Relaxed structures from a DFT study of one Ir atom on free-standing monolayer 1H-TaS2 with one S vacancy in the upper face

They can include metastable forms and reference structures, such as a clean host or a free molecule. Learned potentials proposed many of the starting structures, and made any amorphous part.

A slab (IrS31Ta16, net moment 2 μB), relaxed in rev-vdW-DF2:
48
Lattice="13.3021 0 0 -6.6511 11.52 0 0 0 17" pbc="T T F"
S 13.296 0.003 6.888
S -3.324 5.765 6.944
S -0.004 11.516 6.944
S -1.652 2.908 6.963
S 1.642 2.915 6.959
S 4.976 2.871 6.957
S 8.322 2.875 6.964
S -0.001 5.794 6.96
S 3.317 5.766 6.951
S 6.653 5.776 6.957
S -4.957 8.648 6.956
S -1.634 8.623 6.957
S 1.634 8.624 6.96
S 4.949 8.641 6.961
S -3.315 11.488 6.954
S 3.307 11.497 6.963
Ta 1.692 0.98 8.493
Ta 5.019 0.958 8.521
Ta 8.273 0.964 8.525
Ta 11.62 0.971 8.511
Ta 6.643 3.844 8.526
Ta -0.007 3.893 8.519
Ta 3.359 3.864 8.523
Ta 9.952 3.873 8.525
Ta -1.682 6.709 8.535
Ta 1.671 6.715 8.537
Ta 4.985 6.679 8.523
Ta 8.33 6.694 8.522
Ta -3.272 9.568 8.516
Ta 0.001 9.621 8.535
Ta 3.276 9.58 8.52
Ta 6.649 9.566 8.498
Ir -6.641 11.518 10.045
S 6.645 0.002 10.111
S -1.658 2.896 10.077
S 1.647 2.893 10.071
S 4.979 2.872 10.091
S 8.318 2.877 10.089
S -0.003 5.78 10.106
S 3.322 5.762 10.106
S 6.653 5.772 10.091
S 9.971 5.764 10.112
S -4.976 8.649 10.074
S -1.649 8.632 10.105
S 1.644 8.632 10.106
S 4.969 8.647 10.072
S -3.328 11.505 10.073
S 3.314 11.508 10.078

A slab (IrS31Ta16, net moment 2 μB), relaxed in rev-vdW-DF2:
48
Lattice="13.3021 0 0 -6.6511 11.52 0 0 0 17" pbc="T T F"
S 8.376 3.112 6.152
S -0.123 11.384 6.184
S 3.332 0.05 6.321
S -1.557 2.92 6.275
S -6.565 11.461 6.275
S 5.017 2.945 6.388
S 1.76 2.963 6.359
S -3.286 5.797 6.371
S 0.101 5.825 6.437
S -1.638 8.611 6.388
S 8.254 8.657 6.421
S 3.391 5.853 6.482
S 6.657 5.856 6.47
S 1.821 8.741 6.666
S 4.94 8.752 6.677
S 10.059 0.001 7.257
Ta 7.996 1.209 7.434
Ta 1.633 1.007 7.826
Ta 4.993 0.996 7.889
Ir 12.166 1.145 7.851
Ta 0.025 3.84 7.917
Ta 10.131 3.881 7.875
Ta -3.322 9.638 7.906
Ta 3.404 3.917 7.998
Ta 6.685 3.893 7.963
Ta -1.644 6.694 7.97
Ta 8.398 6.718 7.998
Ta -0.06 9.601 7.981
Ta 6.728 9.705 8.016
Ta 1.725 6.709 8.085
Ta 5.013 6.723 8.119
Ta 3.366 9.474 8.571
S 3.279 0.059 9.436
S 6.746 0.056 9.367
S 8.409 2.786 9.402
Ta 10.045 1.006 9.473
S 1.677 2.854 9.467
S 5.036 2.861 9.513
S -3.269 5.685 9.534
S 0.007 5.712 9.547
S -1.7 8.646 9.515
S -4.949 8.712 9.528
S -1.579 2.756 9.613
S 6.75 5.74 9.588
S 3.366 5.736 9.656
S 1.458 8.573 9.735
S 5.26 8.607 9.755
S 3.346 10.754 10.848

A slab (IrS31Ta16), relaxed in rev-vdW-DF2:
48
Lattice="13.3021 0 0 -6.6511 11.52 0 0 0 17" pbc="T T F"
S -5.921 11.316 6.503
S 8.407 8.429 6.709
S 4.879 8.471 6.656
S 3.571 0.045 6.819
S 1.621 2.96 6.843
S 9.769 0.019 6.936
S -0.002 5.723 6.936
S 3.332 5.684 6.9
S 6.638 5.689 6.948
S -1.586 8.601 6.863
S 1.657 8.625 6.873
S 6.721 0.069 7.002
S 5.027 2.917 6.982
S 10.012 5.643 6.974
S 8.335 2.902 7.065
S 11.638 2.78 7.243
Ir 12.002 0.186 7.363
Ta 6.586 9.468 7.99
Ta 1.814 1.025 8.235
Ta -3.305 9.565 8.32
Ta 1.692 6.718 8.436
Ta 4.961 6.733 8.428
Ta 8.336 6.661 8.448
Ta 3.358 9.595 8.363
Ta 5.03 1.005 8.542
Ta 3.296 3.794 8.492
Ta -1.665 6.72 8.482
Ta 0.03 9.621 8.468
Ta 6.677 3.825 8.597
Ta 0.028 3.905 8.59
Ta 8.297 1.064 8.686
Ta 9.903 3.855 8.706
Ta 11.201 1.339 9.342
S 8.208 8.796 9.788
S 5.123 8.758 9.855
S -3.436 11.486 9.918
S 1.612 2.754 10.03
S 3.343 5.755 10.017
S 6.611 5.847 10.036
S 1.727 8.642 9.974
S -1.705 8.689 9.975
S 4.936 2.91 10.109
S -3.354 5.894 10.12
S 0.044 5.875 10.064
S -0.054 11.479 10.121
S 8.246 2.948 10.282
S 3.148 11.321 10.344
S -1.54 3.258 10.497

A slab (IrS31Ta16, net moment 2 μB), relaxed in rev-vdW-DF2:
48
Lattice="13.3021 0 0 -6.6511 11.52 0 0 0 17" pbc="T T F"
S 8.088 2.753 6.364
S -3.3 6.048 6.383
S -0.093 11.419 6.623
S 4.953 2.888 6.72
S 6.599 5.786 6.695
S -1.622 8.636 6.671
S -4.997 8.7 6.699
S -3.308 11.502 6.685
S 1.67 2.971 6.838
S 3.333 5.806 6.78
S 1.67 8.61 6.788
S 4.955 8.693 6.803
S 0.023 5.618 6.872
S 10.024 0.099 6.969
S -1.644 2.907 7.059
S 13.275 0.03 7.178
Ta 9.623 4.059 7.53
Ta 8.047 0.823 8.215
Ta 6.714 3.8 8.217
Ta 8.307 6.717 8.19
Ta -1.645 6.759 8.233
Ta 5.021 0.971 8.265
Ta 1.871 1.052 8.275
Ta 4.998 6.715 8.347
Ta -0.033 9.532 8.308
Ta 6.668 9.474 8.348
Ta -3.262 9.574 8.26
Ta 3.421 3.916 8.352
Ta 1.674 6.706 8.379
Ta 3.252 9.604 8.39
Ta 0.114 3.783 8.632
Ta 10.845 1.627 8.936
Ir 12.993 0.427 9.465
S 8.681 2.848 9.545
S 10.014 5.585 9.552
S 5.1 2.872 9.848
S 6.728 5.73 9.8
S -4.927 8.613 9.845
S 3.376 5.799 9.937
S -1.676 8.584 9.873
S 1.594 8.604 9.928
S 4.971 8.7 9.933
S -3.316 11.466 9.856
S -0.076 11.496 9.892
S 1.92 2.895 9.985
S -0.059 5.766 9.964
S 3.029 11.388 10.074
S -1.051 2.492 10.636

A slab (IrS31Ta16, net moment 2 μB), relaxed in rev-vdW-DF2:
48
Lattice="13.3021 0 0 -6.6511 11.52 0 0 0 17" pbc="T T F"
S -1.654 2.884 6.946
S 1.652 2.888 6.941
S 4.995 2.885 6.887
S 8.297 2.889 6.89
S -0.004 5.74 6.881
S -3.322 5.76 6.918
S 3.314 5.767 6.914
S 6.65 5.751 6.885
S -4.982 8.646 6.937
S 4.976 8.645 6.939
S -1.68 8.65 6.881
S 1.678 8.654 6.882
S -3.329 11.512 6.939
S 0.001 11.517 6.918
S 3.327 11.511 6.946
Ir -0.006 0.009 7.337
Ta -1.632 6.737 8.448
Ta 1.628 6.739 8.447
Ta 0 9.564 8.448
Ta 5.012 1.004 8.474
Ta 8.296 1.016 8.478
Ta 3.383 3.839 8.473
Ta 6.638 3.849 8.471
Ta 9.918 3.827 8.478
Ta 0.002 3.868 8.488
Ta 5.018 6.671 8.472
Ta 8.288 6.677 8.473
Ta -3.296 9.583 8.483
Ta 3.303 9.585 8.487
Ta 1.901 1.099 8.624
Ta 11.391 1.104 8.639
Ta 6.65 9.328 8.617
S 13.298 0.002 9.703
S -3.311 5.771 10.011
S -0.004 5.78 10.036
S 3.303 5.774 10.011
S -1.648 8.631 10.034
S 1.645 8.633 10.035
S -0.002 11.502 10.011
S 5.003 2.891 10.06
S 8.285 2.897 10.063
S -1.671 2.987 10.119
S 1.67 2.982 10.112
S 6.649 5.742 10.06
S -4.91 8.588 10.108
S 4.906 8.584 10.109
S -3.24 11.476 10.111
S 3.229 11.474 10.119

A slab (IrS31Ta16, net moment 2 μB), relaxed in rev-vdW-DF2:
48
Lattice="13.3021 0 0 -6.6511 11.52 0 0 0 17" pbc="T T F"
S -1.615 2.916 6.448
S 3.319 11.461 6.448
S 6.653 0.012 6.544
S 1.646 2.862 6.475
S 5.006 2.884 6.481
S 8.303 2.887 6.495
S 6.656 5.742 6.481
S 0 5.76 6.494
S 3.334 5.755 6.512
S 9.968 5.752 6.544
S -1.679 8.649 6.542
S 1.663 8.64 6.493
S -4.972 8.653 6.506
S 4.996 8.664 6.475
S -3.329 11.5 6.506
Ta 11.331 1.138 7.979
Ta 4.968 1.026 8.077
Ta 8.357 1.006 8.086
Ta 1.877 1.092 8.116
Ta 3.356 3.808 8.057
Ta 6.651 3.84 8.072
Ta 9.958 3.78 8.086
Ta 0.023 3.857 8.069
Ta -1.651 6.699 8.082
Ta 1.657 6.724 8.054
Ta 5.031 6.71 8.057
Ta 8.246 6.704 8.077
Ta 6.644 9.349 8.116
Ta -3.353 9.616 8.094
Ta 0.024 9.6 8.081
Ta 3.323 9.572 8.069
S -6.646 11.517 9.058
S 6.637 0.023 9.619
S 0.024 5.77 9.639
S 3.336 5.754 9.596
S 9.95 5.761 9.619
S -1.676 8.648 9.632
S 1.666 8.614 9.639
S 3.362 0.001 9.694
S 1.687 2.936 9.681
S 4.999 2.9 9.657
S 8.289 2.894 9.666
S -1.621 3.018 9.7
S 6.639 5.741 9.657
S -4.971 8.609 9.694
S 4.952 8.591 9.681
S 3.227 11.415 9.699
Ir 11.772 0.884 10.552

A slab (IrS31Ta16, net moment 2 μB), relaxed in rev-vdW-DF2:
48
Lattice="13.3021 0 0 -6.6511 11.52 0 0 0 17" pbc="T T F"
S 5.002 2.906 6.938
S 8.285 2.912 6.938
S -1.67 3 6.882
S 1.671 2.994 6.892
S 6.649 5.757 6.941
S -4.91 8.604 6.892
S 4.906 8.599 6.89
S -3.241 11.494 6.893
S 3.231 11.489 6.882
S -3.311 5.786 6.989
S -0.003 5.793 6.965
S 3.303 5.787 6.988
S -1.649 8.648 6.967
S 1.645 8.648 6.962
S -0.003 11.517 6.988
S -0.002 0.018 7.302
Ta 1.899 1.112 8.386
Ta 11.391 1.118 8.364
Ta 6.649 9.341 8.383
Ta 5.014 1.021 8.526
Ta 8.295 1.032 8.522
Ta 9.919 3.841 8.522
Ta 0.002 3.882 8.513
Ta 3.384 3.854 8.528
Ta 6.634 3.861 8.529
Ta 5.016 6.686 8.528
Ta 8.287 6.694 8.526
Ta -3.297 9.598 8.517
Ta 3.302 9.599 8.512
Ta -1.631 6.754 8.551
Ta 1.63 6.756 8.551
Ta 0.003 9.58 8.551
Ir -0.01 0.018 9.668
S 3.326 0.007 10.063
S 6.652 0.012 10.081
S 9.977 0.005 10.055
S -1.654 2.899 10.056
S 1.654 2.905 10.062
S 4.995 2.901 10.116
S 8.297 2.905 10.11
S -3.322 5.775 10.081
S -0.003 5.755 10.117
S 3.313 5.781 10.085
S 6.65 5.766 10.113
S -4.982 8.661 10.063
S -1.679 8.666 10.118
S 1.678 8.668 10.118
S 4.974 8.659 10.061

A slab (IrS31Ta16, net moment 2 μB), relaxed in rev-vdW-DF2:
48
Lattice="13.3021 0 0 -6.6511 11.52 0 0 0 17" pbc="T T F"
S -1.56 3.307 6.325
S 3.007 11.217 6.325
S 8.182 2.956 6.584
S -3.364 5.89 6.712
S -0.132 11.487 6.711
S 4.898 2.868 6.819
S 0.047 5.809 6.843
S 3.327 5.758 6.826
S 6.616 5.844 6.819
S 1.644 8.574 6.843
S -1.682 8.65 6.916
S 1.676 2.692 6.956
S 5.157 8.722 6.956
S -5.053 8.769 7.019
S -3.47 11.51 7.019
Ta 10.987 1.336 7.256
Ta 8.245 1.028 8.146
Ta 9.883 3.866 8.146
Ta -0.007 3.812 8.321
Ta 6.65 3.84 8.286
Ta 3.346 9.619 8.321
Ta 5.059 0.943 8.393
Ta 3.306 3.877 8.412
Ta -1.696 6.657 8.386
Ta 1.716 6.689 8.437
Ta 4.947 6.718 8.412
Ta 8.363 6.667 8.393
Ta 0.038 9.659 8.386
Ta -3.297 9.583 8.567
Ta 1.669 0.89 8.75
Ta 6.714 9.629 8.751
Ir 12.409 0.515 8.991
S 10.032 0.103 9.613
S 11.577 2.78 9.614
S 8.311 2.881 9.774
S 6.771 0.048 9.91
S 4.998 2.896 9.913
S 9.994 5.632 9.911
S 0.001 5.705 9.931
S 6.641 5.743 9.913
S 1.711 8.666 9.93
S 1.651 2.942 10.048
S 3.346 5.748 10.018
S -1.524 8.56 9.971
S 4.928 8.618 10.048
S -4.868 8.465 10.102
S -3.114 11.503 10.102
S -6.102 11.202 10.675

A slab (IrS31Ta16, net moment 2 μB), relaxed in rev-vdW-DF2:
48
Lattice="13.3021 0 0 -6.6511 11.52 0 0 0 17" pbc="T T F"
S 9.753 0.07 6.715
S 4.932 8.423 6.707
Ir 5.288 10.742 6.822
S -1.655 2.99 6.926
S -4.891 8.606 6.925
S 1.612 8.615 6.896
S 6.618 0.019 7.013
S 5.01 2.892 7.012
S 8.29 2.938 6.995
S 0.003 5.741 6.998
S 3.322 5.723 7.017
S 6.689 5.722 7.004
S -3.31 5.768 7.028
S -1.673 8.659 6.989
S 3.351 0.031 7.076
S 1.7 2.884 7.071
S 0.146 0.098 8.169
Ta 6.655 9.21 8.441
Ta 3.26 9.557 8.361
Ta 8.315 1.016 8.539
Ta 11.291 1.167 8.45
Ta 1.664 6.748 8.537
Ta 5.031 6.701 8.538
Ta 0.02 9.591 8.537
Ta 5.036 1.014 8.615
Ta 3.401 3.846 8.613
Ta 6.642 3.841 8.59
Ta 9.945 3.845 8.578
Ta 0.009 3.865 8.58
Ta 8.318 6.708 8.579
Ta -1.63 6.758 8.56
Ta -3.291 9.586 8.588
Ta 2.068 1.184 8.822
S 4.949 8.678 10.04
S 3.332 11.469 10.04
S -1.62 2.883 10.133
S 8.316 2.885 10.149
S -3.301 5.772 10.131
S 0.018 5.78 10.122
S 3.343 5.806 10.11
S 6.655 5.769 10.141
S -1.627 8.65 10.136
S -4.972 8.69 10.132
S 1.73 8.683 10.063
S 0.052 11.515 10.114
S 5.035 2.908 10.202
S 1.662 3.014 10.286
S -3.206 11.456 10.293

A slab (IrS31Ta16, net moment 2 μB), relaxed in rev-vdW-DF2:
48
Lattice="13.3021 0 0 -6.6511 11.52 0 0 0 17" pbc="T T F"
S -6.115 10.989 6.499
S 3.548 0.022 6.716
S 1.745 3.057 6.662
S 8.388 8.402 6.822
S 4.89 8.635 6.847
S 11.511 3.045 6.948
S 0.002 5.771 6.88
S 3.386 5.791 6.905
S -1.598 8.593 6.867
S 1.686 8.659 6.94
S 6.762 0.025 6.98
S 5.036 2.926 6.952
S 6.63 5.708 6.989
S 9.946 5.663 7.007
S 8.297 2.85 7.069
S 10.052 0.051 7.247
Ir 12.486 1.028 7.368
Ta 1.738 1.077 7.997
Ta 6.663 9.441 8.234
Ta -3.292 9.593 8.325
Ta 0.013 3.814 8.37
Ta 3.293 3.856 8.433
Ta 1.671 6.698 8.441
Ta 5.043 0.971 8.453
Ta -1.674 6.684 8.473
Ta 8.29 6.66 8.547
Ta 5.003 6.768 8.498
Ta -0.009 9.597 8.488
Ta 6.67 3.822 8.602
Ta 3.276 9.541 8.595
Ta 8.253 1.015 8.711
Ta 9.868 3.803 8.693
Ta 11.082 1.151 9.346
S 3.131 0.01 9.792
S 1.621 2.703 9.86
S -5.025 8.753 9.92
S 4.885 2.871 10.042
S 0.023 5.703 9.979
S 3.329 5.746 10.022
S -1.735 8.652 9.982
S 5.066 8.749 10.032
S -3.324 5.827 10.127
S 6.591 5.791 10.113
S 1.578 8.544 10.071
S -0.138 11.476 10.125
S 8.213 2.904 10.289
S -1.587 3.131 10.35
S 3.052 11.225 10.501

A slab (IrS31Ta16, net moment 2 μB), relaxed in rev-vdW-DF2:
48
Lattice="13.3021 0 0 -6.6511 11.52 0 0 0 17" pbc="T T F"
S -6.365 11.346 6.657
S 3.396 0.002 7.007
S 1.669 2.857 7.042
S -1.68 3.089 6.986
S 5.003 8.632 7.042
S 8.339 8.565 7.006
S 3.127 11.418 6.986
S 6.644 0.018 7.068
S 4.977 2.887 7.13
S 8.326 2.864 7.124
S 3.369 5.726 7.083
S 9.95 5.744 7.068
S 0.027 5.772 7.077
S 6.632 5.753 7.13
S -1.622 8.608 7.066
S 1.658 8.597 7.077
Ir 11.77 0.875 7.546
Ta 1.606 0.832 8.48
Ta 6.726 9.7 8.48
Ta 0.014 3.83 8.612
Ta -1.684 6.679 8.627
Ta 1.714 6.682 8.639
Ta -3.338 9.597 8.556
Ta 0.017 9.625 8.627
Ta 3.334 9.58 8.612
Ta 5.011 0.938 8.653
Ta 8.288 0.934 8.67
Ta 3.281 3.846 8.667
Ta 6.651 3.831 8.702
Ta 9.98 3.861 8.67
Ta 4.953 6.742 8.668
Ta 8.337 6.7 8.654
Ta 12.042 0.718 9.833
S -1.673 8.637 10.145
S -5.032 8.716 10.117
S -3.42 11.507 10.117
S 1.562 2.692 10.167
S 4.948 2.862 10.221
S 8.35 2.85 10.233
S 3.335 5.746 10.247
S -3.332 5.771 10.235
S 0.012 5.754 10.178
S 6.639 5.79 10.221
S 1.667 8.62 10.178
S 5.092 8.808 10.168
S -0.021 11.506 10.236
S -1.619 2.999 10.343
S 3.236 11.409 10.343

A slab (IrS31Ta16, net moment 2 μB), relaxed in rev-vdW-DF2:
48
Lattice="13.3021 0 0 -6.6511 11.52 0 0 0 17" pbc="T T F"
S 3.062 11.226 6.501
S 8.222 2.904 6.712
S -1.577 3.132 6.653
S -3.314 5.827 6.874
S 6.601 5.79 6.888
S 1.588 8.543 6.93
S -0.128 11.476 6.876
S 4.894 2.871 6.959
S 0.032 5.702 7.024
S 3.338 5.745 6.979
S -1.725 8.653 7.021
S 5.075 8.748 6.968
S 1.63 2.702 7.142
S -5.015 8.754 7.08
S 3.142 0.01 7.21
Ta 11.095 1.149 7.657
Ta 8.265 1.017 8.29
Ta 9.878 3.803 8.309
Ta 6.679 3.821 8.399
Ta 3.285 9.541 8.406
Ta 5.055 0.973 8.549
Ta -1.665 6.684 8.529
Ta 8.3 6.662 8.453
Ta 5.012 6.767 8.503
Ta 0.002 9.597 8.513
Ta 0.024 3.813 8.634
Ta 3.303 3.855 8.569
Ta 1.681 6.698 8.56
Ta -3.285 9.593 8.677
Ta 6.672 9.439 8.766
Ta 1.75 1.079 9.006
Ir 12.495 1.03 9.636
S 10.063 0.05 9.754
S 8.307 2.85 9.932
S 6.773 0.025 10.021
S 6.64 5.707 10.011
S 9.955 5.663 9.994
S 5.046 2.926 10.05
S 11.52 3.046 10.056
S 0.011 5.771 10.122
S 3.395 5.791 10.097
S -1.588 8.594 10.134
S 1.696 8.658 10.062
S 8.397 8.401 10.18
S 4.9 8.634 10.154
S 3.56 0.022 10.286
S 1.757 3.057 10.342
S -6.104 10.988 10.499
